Relaxed point defects in W3MoSe8 (P-6m2)

Each is one defect in a periodic cell, named by the atoms that it adds and removes. Nearby atoms may have rearranged, and its site needn't be the most stable one. Unless it was free, the lattice is the bulk crystal's, which may come from another functional.

P in place of one Se atom (Mo19PSe151W57, charge -1), relaxed in r2SCAN+rVV10:
228
Lattice="11.5542 8.5767 0 -1.6506 14.2946 0 4.9518 -2.8589 26.271" pbc="T T T"
W -0.001 0.001 0.001
W 1.651 2.859 0.001
W 0 5.718 0.001
W 3.301 5.718 0.002
W 6.602 5.718 0.001
W 1.65 8.577 0.002
W 4.951 8.577 0.002
W 8.252 8.577 0.001
W -0.001 11.436 0.001
W 3.301 11.436 0.001
W 6.602 11.436 0.001
W 9.903 11.436 0.001
W 1.65 14.295 0.001
W 4.951 14.295 0.001
W 8.253 14.295 0.001
W 3.3 17.154 0.001
W 6.602 17.154 0.001
W 9.903 17.154 0.002
W 8.253 20.013 0.001
Se 1.649 4.763 1.668
Se 4.95 4.763 1.668
Se -0.002 7.622 1.668
Se 3.299 7.622 1.668
Se 6.601 7.623 1.668
Se 9.901 7.622 1.667
Se 1.648 10.482 1.668
Se 4.95 10.482 1.668
Se 8.251 10.481 1.668
Se 11.552 10.481 1.667
Se -0.002 13.34 1.667
Se 3.299 13.34 1.668
Se 6.6 13.34 1.667
Se 9.902 13.34 1.667
Se 1.648 16.199 1.668
Se 4.95 16.199 1.668
Se 8.251 16.199 1.668
Se 6.601 19.058 1.668
Se 9.902 19.058 1.668
Se 1.661 2.856 4.919
Se 4.963 2.864 4.919
Se 3.31 5.718 4.923
Se 6.614 5.722 4.922
Se 1.655 8.576 4.922
Se 4.958 8.58 4.922
Se 8.262 8.583 4.92
Se 11.561 8.578 4.875
Se 0.001 11.436 4.919
Se 3.302 11.439 4.921
Se 6.603 11.439 4.919
Se 9.906 11.432 4.919
Se 1.655 14.302 4.919
Se 4.955 14.3 4.921
Se 8.257 14.291 4.92
Se 11.56 14.29 4.921
Se 9.91 17.149 4.919
Se 6.613 17.156 4.921
Se 8.266 20.014 4.92
W 3.311 1.908 6.581
W 1.656 4.761 6.582
W 4.961 4.766 6.584
W 8.262 4.767 6.582
W 3.306 7.623 6.586
W 6.61 7.626 6.582
W 9.943 7.643 6.577
W 11.559 10.444 6.576
W 1.652 10.482 6.582
W 4.953 10.485 6.584
W 8.253 10.485 6.581
W 3.302 13.343 6.582
W 6.602 13.341 6.584
W 9.907 13.336 6.582
W -0.029 13.359 6.575
W 4.959 16.204 6.584
W 8.259 16.195 6.585
W 11.558 16.195 6.584
W 9.909 19.052 6.581
P 11.561 8.578 8.148
Se 1.644 2.839 8.241
Se 4.959 2.861 8.247
Se 3.307 5.715 8.247
Se 6.617 5.724 8.245
Se 9.923 5.74 8.241
Se 1.653 8.58 8.248
Se 4.962 8.58 8.247
Se 8.284 8.578 8.241
Se 3.299 11.441 8.245
Se 6.607 11.437 8.247
Se 9.923 11.415 8.242
Se 1.632 14.296 8.241
Se 4.951 14.299 8.247
Se 8.26 14.288 8.248
Se 11.56 14.287 8.245
Se 6.615 17.159 8.248
Se 9.911 17.153 8.247
Se 11.549 20.035 8.242
Se 9.905 7.625 11.449
Se 13.2 7.624 11.448
Se 11.552 10.478 11.448
Se 3.299 1.905 11.456
Se 1.648 4.763 11.457
Se 4.95 4.763 11.458
Se 8.252 4.764 11.457
Se 3.299 7.622 11.458
Se 6.602 7.622 11.457
Se 1.649 10.482 11.457
Se 4.951 10.481 11.458
Se 8.252 10.481 11.456
Se 3.299 13.34 11.457
Se 6.601 13.34 11.459
Se 9.903 13.34 11.457
Se 4.95 16.199 11.459
Se 8.252 16.199 11.459
Se 11.553 16.2 11.458
Se 9.902 19.059 11.456
Mo 3.298 -0.001 13.118
Mo 4.951 2.859 13.121
Mo 3.3 5.718 13.121
Mo 6.602 5.718 13.121
Mo 9.903 5.72 13.118
Mo 1.65 8.578 13.121
Mo 4.952 8.576 13.121
Mo 8.255 8.576 13.119
Mo 11.554 8.577 13.115
Mo 3.301 11.435 13.121
Mo 6.602 11.435 13.122
Mo 9.905 11.434 13.119
Mo 13.202 11.435 13.118
Mo 4.951 14.294 13.122
Mo 8.253 14.294 13.122
Mo 11.553 14.295 13.121
Mo 6.602 17.154 13.122
Mo 9.903 17.154 13.121
Mo 11.553 20.015 13.118
Se 3.298 1.904 14.78
Se 6.6 1.905 14.782
Se 4.95 4.764 14.782
Se 8.253 4.765 14.781
Se 3.299 7.623 14.782
Se 6.603 7.623 14.781
Se 9.904 7.624 14.78
Se 13.201 7.624 14.78
Se 1.648 10.483 14.781
Se 4.95 10.481 14.782
Se 8.253 10.48 14.78
Se 11.553 10.479 14.78
Se 3.297 13.34 14.781
Se 6.601 13.34 14.782
Se 9.902 13.339 14.781
Se 13.202 13.339 14.781
Se 8.252 16.2 14.782
Se 11.552 16.2 14.782
Se 9.902 19.06 14.78
Se 3.303 0.001 18.032
Se 4.954 2.86 18.032
Se 8.255 2.86 18.032
Se 3.303 5.719 18.032
Se 6.604 5.719 18.032
Se 9.906 5.72 18.032
Se 13.207 5.719 18.032
Se 4.954 8.578 18.032
Se 8.255 8.578 18.032
Se 11.556 8.578 18.032
Se 3.303 11.437 18.032
Se 6.604 11.437 18.032
Se 9.905 11.437 18.032
Se 13.207 11.437 18.032
Se 4.954 14.296 18.032
Se 8.255 14.296 18.032
Se 11.556 14.296 18.032
Se 9.905 17.155 18.032
Se 13.207 17.155 18.032
W 4.952 -0.953 19.697
W 3.302 1.905 19.697
W 6.603 1.906 19.697
W 4.952 4.764 19.697
W 8.254 4.764 19.697
W 11.555 4.764 19.697
W 3.302 7.623 19.697
W 6.603 7.623 19.697
W 9.904 7.623 19.698
W 13.205 7.623 19.697
W 4.952 10.482 19.697
W 8.253 10.482 19.698
W 11.554 10.482 19.697
W 6.603 13.341 19.697
W 9.904 13.341 19.697
W 13.205 13.341 19.697
W 8.253 16.2 19.697
W 11.554 16.2 19.697
W 13.205 19.059 19.697
Se 6.604 0.002 21.362
Se 4.954 2.86 21.362
Se 8.255 2.86 21.362
Se 3.303 5.719 21.362
Se 6.604 5.719 21.362
Se 9.906 5.719 21.362
Se 13.207 5.719 21.362
Se 4.954 8.578 21.362
Se 8.255 8.578 21.362
Se 11.556 8.578 21.362
Se 14.857 8.578 21.362
Se 3.303 11.437 21.362
Se 6.604 11.437 21.362
Se 9.905 11.437 21.362
Se 13.207 11.437 21.362
Se 8.255 14.296 21.362
Se 11.556 14.296 21.362
Se 9.906 17.155 21.362
Se 13.206 17.154 21.362
Se 4.95 -0.954 24.608
Se 6.6 1.905 24.608
Se 9.901 1.905 24.608
Se 4.95 4.763 24.608
Se 8.251 4.764 24.609
Se 11.552 4.763 24.608
Se 6.6 7.622 24.608
Se 9.901 7.622 24.608
Se 13.203 7.622 24.608
Se 4.95 10.481 24.608
Se 8.251 10.481 24.608
Se 11.552 10.481 24.608
Se 14.853 10.481 24.608
Se 6.601 13.34 24.607
Se 9.901 13.34 24.608
Se 13.203 13.34 24.608
Se 11.552 16.199 24.608
Se 14.853 16.199 24.608
Se 13.203 19.058 24.608

P in place of one Se atom (Mo19PSe151W57, charge +1), relaxed in r2SCAN+rVV10:
228
Lattice="11.5542 8.5767 0 -1.6506 14.2946 0 4.9518 -2.8589 26.271" pbc="T T T"
W 1.646 2.858 0.025
W -0.005 5.716 0.025
W 3.296 5.716 0.026
W 6.597 5.717 0.026
W 1.645 8.575 0.025
W 4.946 8.575 0.026
W 8.247 8.575 0.025
W 11.548 8.575 0.026
W -0.006 11.434 0.024
W 3.295 11.434 0.026
W 6.597 11.434 0.026
W 9.898 11.434 0.025
W 1.645 14.293 0.025
W 4.946 14.293 0.026
W 8.247 14.293 0.025
W 3.296 17.152 0.026
W 6.596 17.152 0.025
W 9.898 17.152 0.024
W 8.247 20.01 0.025
Se 1.645 4.763 1.686
Se 4.947 4.764 1.686
Se -0.006 7.622 1.685
Se 3.296 7.623 1.686
Se 6.597 7.623 1.687
Se 9.897 7.622 1.685
Se 1.644 10.482 1.686
Se 4.946 10.482 1.686
Se 8.248 10.482 1.686
Se 11.549 10.483 1.686
Se -0.005 13.34 1.685
Se 3.295 13.341 1.686
Se 6.597 13.34 1.686
Se 9.898 13.34 1.686
Se 1.645 16.199 1.686
Se 4.946 16.199 1.686
Se 8.248 16.199 1.685
Se 6.598 19.058 1.686
Se 9.898 19.058 1.685
Se 1.661 2.852 4.909
Se 4.958 2.861 4.906
Se 3.306 5.714 4.907
Se 6.609 5.718 4.907
Se 1.648 8.569 4.904
Se 4.949 8.576 4.908
Se 8.252 8.583 4.909
Se 11.556 8.573 4.863
Se -0.008 11.425 4.909
Se 3.293 11.434 4.906
Se 6.594 11.434 4.904
Se 9.895 11.427 4.909
Se 1.651 14.3 4.909
Se 4.949 14.293 4.907
Se 8.249 14.286 4.904
Se 11.555 14.282 4.905
Se 6.606 17.149 4.907
Se 9.904 17.141 4.903
Se 8.262 20.003 4.909
W 3.314 1.909 6.57
W 1.656 4.759 6.566
W 4.962 4.766 6.569
W 8.261 4.762 6.567
W 3.298 7.62 6.567
W 6.605 7.626 6.567
W 9.933 7.637 6.568
W 11.556 10.447 6.568
W 1.645 10.476 6.566
W 4.944 10.484 6.567
W 8.241 10.486 6.569
W 3.298 13.342 6.567
W 6.599 13.337 6.567
W 9.9 13.334 6.565
W -0.027 13.355 6.568
W 4.955 16.199 6.568
W 8.256 16.191 6.567
W 11.553 16.19 6.566
W 9.903 19.042 6.569
P 11.555 8.574 8.076
Se 1.647 2.844 8.223
Se 4.961 2.861 8.232
Se 3.304 5.713 8.228
Se 6.612 5.72 8.229
Se 9.914 5.724 8.224
Se 1.645 8.57 8.229
Se 4.949 8.575 8.227
Se 8.265 8.576 8.223
Se 3.29 11.434 8.227
Se 6.592 11.435 8.232
Se 9.907 11.418 8.223
Se 1.637 14.293 8.224
Se 4.948 14.292 8.229
Se 8.251 14.284 8.23
Se 11.553 14.281 8.226
Se 6.608 17.149 8.228
Se 9.904 17.138 8.231
Se 11.544 20.016 8.223
Se 3.296 1.907 11.469
Se 1.646 4.768 11.473
Se 4.946 4.766 11.474
Se 8.248 4.763 11.472
Se 3.297 7.625 11.475
Se 6.598 7.625 11.472
Se 9.904 7.627 11.463
Se 13.195 7.626 11.462
Se 1.647 10.481 11.472
Se 4.948 10.482 11.474
Se 8.249 10.484 11.47
Se 11.55 10.478 11.462
Se 3.298 13.341 11.472
Se 6.6 13.343 11.475
Se 9.9 13.344 11.473
Se 4.948 16.2 11.474
Se 8.249 16.2 11.476
Se 11.551 16.201 11.475
Se 9.9 19.058 11.47
Mo 3.294 -0.001 13.126
Mo 4.946 2.859 13.131
Mo 8.248 2.859 13.134
Mo 3.296 5.718 13.134
Mo 6.598 5.718 13.131
Mo 9.9 5.721 13.126
Mo 1.646 8.577 13.135
Mo 4.948 8.577 13.134
Mo 8.252 8.576 13.126
Mo 11.55 8.577 13.126
Mo 3.297 11.435 13.132
Mo 6.599 11.435 13.132
Mo 9.902 11.434 13.127
Mo 13.198 11.434 13.127
Mo 4.947 14.294 13.134
Mo 8.249 14.294 13.135
Mo 11.55 14.295 13.135
Mo 9.9 17.154 13.134
Mo 11.55 20.015 13.127
Se 3.294 1.904 14.791
Se 6.596 1.906 14.796
Se 4.948 4.765 14.796
Se 8.251 4.767 14.794
Se 3.297 7.624 14.798
Se 6.602 7.625 14.793
Se 9.901 7.625 14.79
Se 13.199 7.625 14.79
Se 1.644 10.486 14.794
Se 4.948 10.483 14.797
Se 8.252 10.481 14.792
Se 11.55 10.481 14.791
Se 3.293 13.342 14.794
Se 6.598 13.341 14.797
Se 9.9 13.338 14.795
Se 13.2 13.339 14.795
Se 8.249 16.201 14.797
Se 11.55 16.201 14.798
Se 9.9 19.064 14.792
Se 3.305 0 18.035
Se 4.956 2.859 18.035
Se 8.257 2.859 18.035
Se 3.305 5.718 18.036
Se 6.606 5.718 18.036
Se 9.907 5.718 18.036
Se 13.209 5.718 18.035
Se 4.955 8.577 18.035
Se 8.257 8.577 18.035
Se 11.558 8.577 18.035
Se 3.305 11.436 18.035
Se 6.606 11.436 18.035
Se 9.907 11.435 18.035
Se 13.208 11.436 18.035
Se 4.955 14.294 18.035
Se 8.257 14.295 18.035
Se 11.558 14.294 18.035
Se 9.907 17.154 18.035
Se 13.208 17.153 18.036
W 4.956 -0.953 19.698
W 3.305 1.906 19.698
W 6.606 1.906 19.698
W 4.956 4.765 19.698
W 8.257 4.765 19.698
W 11.558 4.765 19.698
W 3.305 7.624 19.698
W 6.606 7.624 19.698
W 9.908 7.624 19.698
W 13.209 7.624 19.698
W 4.956 10.483 19.698
W 8.257 10.483 19.698
W 11.558 10.483 19.698
W 6.606 13.342 19.698
W 9.908 13.342 19.698
W 13.209 13.341 19.698
W 8.257 16.201 19.698
W 11.558 16.2 19.698
W 13.209 19.06 19.698
Se 6.606 0 21.361
Se 4.956 2.859 21.361
Se 8.256 2.859 21.361
Se 3.305 5.718 21.361
Se 6.606 5.718 21.361
Se 9.907 5.718 21.361
Se 13.209 5.718 21.361
Se 4.955 8.577 21.361
Se 8.257 8.577 21.361
Se 11.558 8.577 21.361
Se 14.859 8.577 21.361
Se 3.305 11.436 21.361
Se 6.606 11.436 21.361
Se 9.907 11.436 21.361
Se 13.209 11.436 21.361
Se 8.257 14.295 21.361
Se 11.558 14.294 21.361
Se 9.907 17.153 21.361
Se 13.208 17.153 21.361
Se 4.947 -0.954 24.634
Se 6.598 1.905 24.633
Se 9.898 1.905 24.635
Se 4.947 4.763 24.633
Se 8.248 4.764 24.634
Se 11.548 4.764 24.634
Se 6.597 7.622 24.634
Se 9.898 7.622 24.634
Se 13.199 7.622 24.633
Se 4.946 10.482 24.633
Se 8.247 10.481 24.634
Se 11.549 10.481 24.634
Se 14.85 10.481 24.633
Se 6.597 13.34 24.633
Se 9.898 13.34 24.634
Se 13.199 13.34 24.633
Se 11.548 16.199 24.634
Se 14.849 16.199 24.632
Se 13.199 19.059 24.634

P in place of one Se atom (Mo19PSe151W57, atomic moments summing to 0.9 μB), relaxed in r2SCAN+rVV10:
228
Lattice="11.5542 8.5767 0 -1.6506 14.2946 0 4.9518 -2.8589 26.271" pbc="T T T"
W -0.001 0 0.003
W 1.65 2.859 0.003
W 0 5.718 0.004
W 3.301 5.718 0.004
W 6.602 5.718 0.004
W 1.65 8.577 0.004
W 4.951 8.577 0.004
W 8.252 8.577 0.003
W -0.001 11.436 0.003
W 3.3 11.436 0.004
W 6.602 11.436 0.004
W 9.903 11.436 0.003
W 1.65 14.295 0.003
W 4.951 14.295 0.004
W 8.252 14.295 0.004
W 3.3 17.154 0.004
W 6.602 17.154 0.004
W 9.903 17.154 0.004
W 8.253 20.012 0.003
Se 1.649 4.763 1.668
Se 4.95 4.763 1.669
Se -0.002 7.622 1.668
Se 3.299 7.622 1.669
Se 6.601 7.623 1.669
Se 9.901 7.622 1.667
Se 1.648 10.481 1.668
Se 4.95 10.482 1.668
Se 8.251 10.481 1.668
Se 11.552 10.482 1.667
Se -0.002 13.34 1.667
Se 3.299 13.34 1.668
Se 6.6 13.34 1.668
Se 9.901 13.34 1.668
Se 1.648 16.198 1.668
Se 4.95 16.199 1.668
Se 8.251 16.199 1.668
Se 6.601 19.058 1.669
Se 9.901 19.058 1.668
Se 1.659 2.852 4.937
Se 4.959 2.861 4.934
Se 3.307 5.714 4.935
Se 6.612 5.72 4.937
Se 1.649 8.57 4.933
Se 4.951 8.577 4.936
Se 8.255 8.582 4.939
Se 11.556 8.574 4.897
Se -0.006 11.427 4.936
Se 3.294 11.435 4.935
Se 6.596 11.435 4.933
Se 9.897 11.428 4.936
Se 1.651 14.299 4.937
Se 4.95 14.295 4.934
Se 8.251 14.286 4.932
Se 11.556 14.283 4.934
Se 9.905 17.142 4.932
Se 6.609 17.15 4.935
Se 8.263 20.007 4.938
W 3.311 1.908 6.6
W 1.655 4.759 6.596
W 4.96 4.765 6.598
W 8.259 4.759 6.598
W 3.299 7.619 6.598
W 6.602 7.625 6.598
W 9.929 7.634 6.602
W 1.645 10.475 6.596
W 4.944 10.482 6.598
W 8.241 10.485 6.6
W 11.554 10.451 6.597
W -0.025 13.349 6.597
W 3.299 13.341 6.597
W 6.598 13.337 6.597
W 9.9 13.333 6.595
W 4.955 16.198 6.597
W 8.254 16.189 6.597
W 11.553 16.188 6.596
W 9.904 19.041 6.599
P 11.555 8.573 8.111
Se 1.648 2.844 8.255
Se 4.961 2.861 8.26
Se 3.305 5.713 8.259
Se 6.613 5.72 8.259
Se 9.916 5.722 8.257
Se 1.647 8.571 8.259
Se 4.951 8.577 8.259
Se 8.265 8.578 8.257
Se 3.292 11.436 8.258
Se 6.594 11.436 8.262
Se 9.908 11.42 8.257
Se 1.638 14.294 8.255
Se 4.949 14.295 8.26
Se 8.252 14.285 8.26
Se 11.555 14.282 8.257
Se 6.61 17.149 8.259
Se 9.906 17.14 8.261
Se 11.546 20.017 8.257
Se 3.299 1.906 11.446
Se 1.649 4.766 11.448
Se 4.949 4.765 11.448
Se 8.251 4.764 11.447
Se 3.3 7.624 11.449
Se 6.601 7.623 11.448
Se 9.908 7.627 11.439
Se 13.198 7.627 11.439
Se 1.65 10.483 11.447
Se 4.951 10.482 11.448
Se 8.252 10.483 11.446
Se 11.553 10.477 11.439
Se 3.3 13.341 11.447
Se 6.602 13.342 11.449
Se 9.903 13.342 11.448
Se 4.95 16.2 11.448
Se 8.252 16.2 11.449
Se 11.553 16.201 11.449
Se 9.902 19.059 11.446
Mo 3.299 0 13.103
Mo 4.951 2.86 13.107
Mo 3.3 5.719 13.109
Mo 6.602 5.719 13.107
Mo 9.904 5.721 13.104
Mo 1.65 8.578 13.109
Mo 4.952 8.577 13.109
Mo 8.255 8.577 13.104
Mo 11.554 8.578 13.104
Mo 3.301 11.436 13.108
Mo 6.603 11.436 13.108
Mo 9.905 11.436 13.104
Mo 13.202 11.436 13.104
Mo 4.951 14.295 13.108
Mo 8.253 14.295 13.109
Mo 11.554 14.296 13.109
Mo 6.602 17.154 13.108
Mo 9.903 17.155 13.109
Mo 11.554 20.016 13.104
Se 3.298 1.905 14.767
Se 6.6 1.906 14.77
Se 4.95 4.764 14.77
Se 8.253 4.766 14.768
Se 3.3 7.623 14.771
Se 6.603 7.624 14.769
Se 9.903 7.624 14.767
Se 13.203 7.624 14.767
Se 1.648 10.484 14.769
Se 4.951 10.482 14.77
Se 8.253 10.481 14.767
Se 11.553 10.482 14.767
Se 3.298 13.342 14.768
Se 6.601 13.341 14.77
Se 9.903 13.34 14.769
Se 13.203 13.339 14.769
Se 8.252 16.201 14.771
Se 11.553 16.201 14.771
Se 9.902 19.062 14.767
Se 3.303 0.001 18.03
Se 4.954 2.86 18.03
Se 8.255 2.86 18.03
Se 3.303 5.719 18.03
Se 6.605 5.719 18.03
Se 9.906 5.72 18.03
Se 13.207 5.719 18.03
Se 4.954 8.578 18.031
Se 8.255 8.578 18.031
Se 11.556 8.578 18.031
Se 3.303 11.437 18.031
Se 6.604 11.437 18.031
Se 9.905 11.437 18.031
Se 13.207 11.437 18.03
Se 4.954 14.296 18.03
Se 8.255 14.296 18.03
Se 11.556 14.296 18.03
Se 9.906 17.155 18.03
Se 13.207 17.155 18.03
W 4.952 -0.953 19.695
W 3.302 1.905 19.695
W 6.603 1.906 19.695
W 4.952 4.764 19.695
W 8.254 4.764 19.695
W 11.555 4.764 19.695
W 3.302 7.623 19.695
W 6.603 7.623 19.695
W 9.904 7.623 19.696
W 13.205 7.623 19.695
W 4.952 10.482 19.695
W 8.253 10.482 19.696
W 11.554 10.482 19.695
W 6.603 13.341 19.695
W 9.904 13.341 19.695
W 13.205 13.341 19.695
W 8.253 16.2 19.695
W 11.554 16.2 19.695
W 13.205 19.059 19.695
Se 6.604 0.002 21.36
Se 4.954 2.86 21.36
Se 8.255 2.86 21.36
Se 3.303 5.719 21.36
Se 6.604 5.719 21.36
Se 9.906 5.719 21.36
Se 13.207 5.719 21.36
Se 4.954 8.578 21.36
Se 8.255 8.578 21.36
Se 11.556 8.578 21.36
Se 14.857 8.578 21.36
Se 3.303 11.437 21.36
Se 6.604 11.437 21.36
Se 9.906 11.437 21.36
Se 13.207 11.437 21.36
Se 8.255 14.296 21.36
Se 11.556 14.296 21.36
Se 9.906 17.155 21.36
Se 13.207 17.154 21.36
Se 4.95 -0.954 24.609
Se 6.601 1.905 24.61
Se 9.901 1.904 24.61
Se 4.95 4.763 24.61
Se 8.251 4.763 24.611
Se 11.552 4.763 24.61
Se 6.6 7.622 24.61
Se 9.901 7.622 24.61
Se 13.203 7.622 24.609
Se 4.95 10.481 24.609
Se 8.251 10.481 24.61
Se 11.552 10.481 24.61
Se 14.853 10.481 24.61
Se 6.601 13.34 24.609
Se 9.901 13.34 24.61
Se 13.202 13.34 24.61
Se 11.552 16.199 24.61
Se 14.853 16.199 24.61
Se 13.203 19.058 24.61
